Relaxed surfaces of Cu2BeGeTe4 (I-4)

Miller indices refer to the conventional cell with roughly a = 6.0 Å, c = 11.8 Å. A slab's termination, or an adsorbate's site, needn't be the most stable one. Unless it was free, the lattice is the bulk crystal's, which may come from another functional.

A (102) slab (5 Be, 10 Cu, 5 Ge and 20 Te atoms), relaxed in r2SCAN with the first 8 atoms held:
40
Lattice="5.9501 0 0 0 16.6338 0 0 0 22.7704" pbc="T T F"
Te 4.532 3.989 11.287
Cu 2.975 1.932 11.377
Ge 2.975 6.09 11.377
Te 4.416 8.275 11.386
Be 2.975 10.249 11.377
Te 4.393 12.238 11.353
Cu 2.975 14.407 11.377
Te 4.509 16.493 11.483
Te 4.624 8.217 6.928
Te 4.491 12.535 7.035
Te 4.707 4.086 7.091
Te 4.497 16.417 7.141
Cu 3.451 2.029 7.743
Ge 3.438 10.29 7.723
Cu 3.473 6.165 7.767
Be 3.346 14.47 7.877
Be 5.865 4.063 9.16
Te 1.407 6.061 9.216
Cu 5.829 8.157 9.238
Cu 5.863 12.311 9.242
Te 1.497 2.131 9.301
Te 1.489 14.354 9.308
Ge 0.037 16.582 9.295
Te 1.469 10.26 9.406
Te 1.434 1.894 13.372
Cu 5.936 3.991 13.441
Te 1.574 10.124 13.401
Be 0.038 16.514 13.442
Ge 0.051 12.298 13.506
Te 1.512 14.525 13.481
Te 1.453 6.113 13.552
Cu 5.822 8.19 13.587
Be 3.392 6.082 14.987
Cu 3.569 10.106 14.957
Cu 3.499 14.39 14.998
Ge 2.988 1.921 15.537
Te 4.703 16.531 15.512
Te 4.522 4.068 15.598
Te 4.664 12.257 15.689
Te 4.539 7.94 15.776

A (102) slab (5 Be, 10 Cu, 5 Ge and 20 Te atoms), relaxed in r2SCAN with the first 8 atoms held:
40
Lattice="5.9501 0 0 0 16.6338 0 0 0 22.7704" pbc="T T F"
Te 4.532 3.989 11.287
Cu 2.975 1.932 11.377
Ge 2.975 6.09 11.377
Te 4.416 8.275 11.386
Be 2.975 10.249 11.377
Te 4.393 12.238 11.353
Cu 2.975 14.407 11.377
Te 4.509 16.493 11.483
Te 4.635 8.226 6.924
Te 4.494 12.545 7.027
Te 4.682 4.094 7.102
Te 4.501 16.416 7.141
Cu 3.448 2.02 7.738
Ge 3.465 10.299 7.745
Cu 3.466 6.186 7.765
Be 3.347 14.471 7.881
Be 5.863 4.066 9.163
Te 1.403 6.067 9.218
Cu 5.827 8.164 9.237
Cu 5.857 12.306 9.237
Te 1.496 2.133 9.296
Te 1.488 14.353 9.307
Ge 0.039 16.583 9.3
Te 1.477 10.263 9.409
Te 1.453 1.885 13.386
Cu 5.937 3.97 13.438
Te 1.567 10.12 13.402
Ge 0.052 12.304 13.502
Te 1.507 14.535 13.477
Be 0.026 16.536 13.46
Te 1.465 6.091 13.551
Cu 5.832 8.165 13.585
Be 3.413 6.041 14.986
Cu 3.546 10.105 14.969
Cu 3.49 14.399 14.996
Te 4.69 16.536 15.517
Ge 2.917 1.908 15.643
Te 4.529 4.029 15.592
Te 4.641 12.259 15.677
Te 4.518 7.939 15.758

A (102) slab (8 Be, 16 Cu, 8 Ge and 32 Te atoms), relaxed in r2SCAN with the first 19 atoms held:
64
Lattice="5.9501 0 0 0 16.6338 0 0 0 29.0063" pbc="T T F"
Te 4.509 16.493 11.483
Te 1.418 1.793 13.431
Te 1.557 10.177 13.366
Cu 0 3.962 13.456
Cu 0 8.12 13.456
Ge 0 12.279 13.456
Te 1.441 14.464 13.465
Be 0 16.437 13.456
Te 1.534 6.047 13.562
Te 4.532 16.366 15.445
Ge 2.975 1.833 15.535
Te 4.416 4.018 15.543
Be 2.975 5.992 15.535
Te 4.393 7.982 15.51
Cu 2.975 10.15 15.535
Cu 2.975 14.309 15.535
Te 4.509 12.236 15.64
Te 1.557 5.92 17.523
Te 1.418 14.17 17.589
Te 4.619 8.165 6.936
Te 4.52 12.535 7.042
Te 4.741 4.07 7.092
Te 4.522 16.416 7.148
Ge 3.492 10.273 7.736
Cu 3.465 2.023 7.756
Cu 3.463 6.116 7.771
Be 3.368 14.47 7.874
Be 5.855 4.02 9.187
Te 1.389 6.032 9.218
Cu 5.842 8.154 9.224
Cu 5.908 12.298 9.233
Te 1.511 2.117 9.307
Te 1.52 14.35 9.318
Ge 0.062 16.57 9.302
Te 1.503 10.237 9.404
Te 4.555 3.959 11.313
Ge 2.966 6.066 11.345
Te 4.384 12.238 11.318
Cu 2.983 1.93 11.391
Te 4.446 8.27 11.386
Be 2.97 10.232 11.404
Cu 3 14.412 11.416
Cu 0.047 3.863 17.54
Ge 5.942 8.049 17.626
Te 1.506 10.217 17.626
Be 0.011 12.163 17.648
Cu 5.948 16.318 17.611
Te 1.499 1.772 17.713
Te 4.447 3.8 19.573
Te 4.524 12.057 19.641
Be 2.99 1.84 19.675
Cu 2.986 5.878 19.674
Ge 2.989 14.245 19.742
Te 4.456 16.463 19.687
Te 4.44 8.013 19.797
Cu 2.858 10.086 19.841
Be 0.439 7.953 21.231
Cu 0.548 12.045 21.219
Cu 0.488 16.345 21.214
Te 1.71 1.837 21.736
Ge 5.883 3.83 21.85
Te 1.56 5.943 21.812
Te 1.626 14.205 21.919
Te 1.511 9.872 21.992
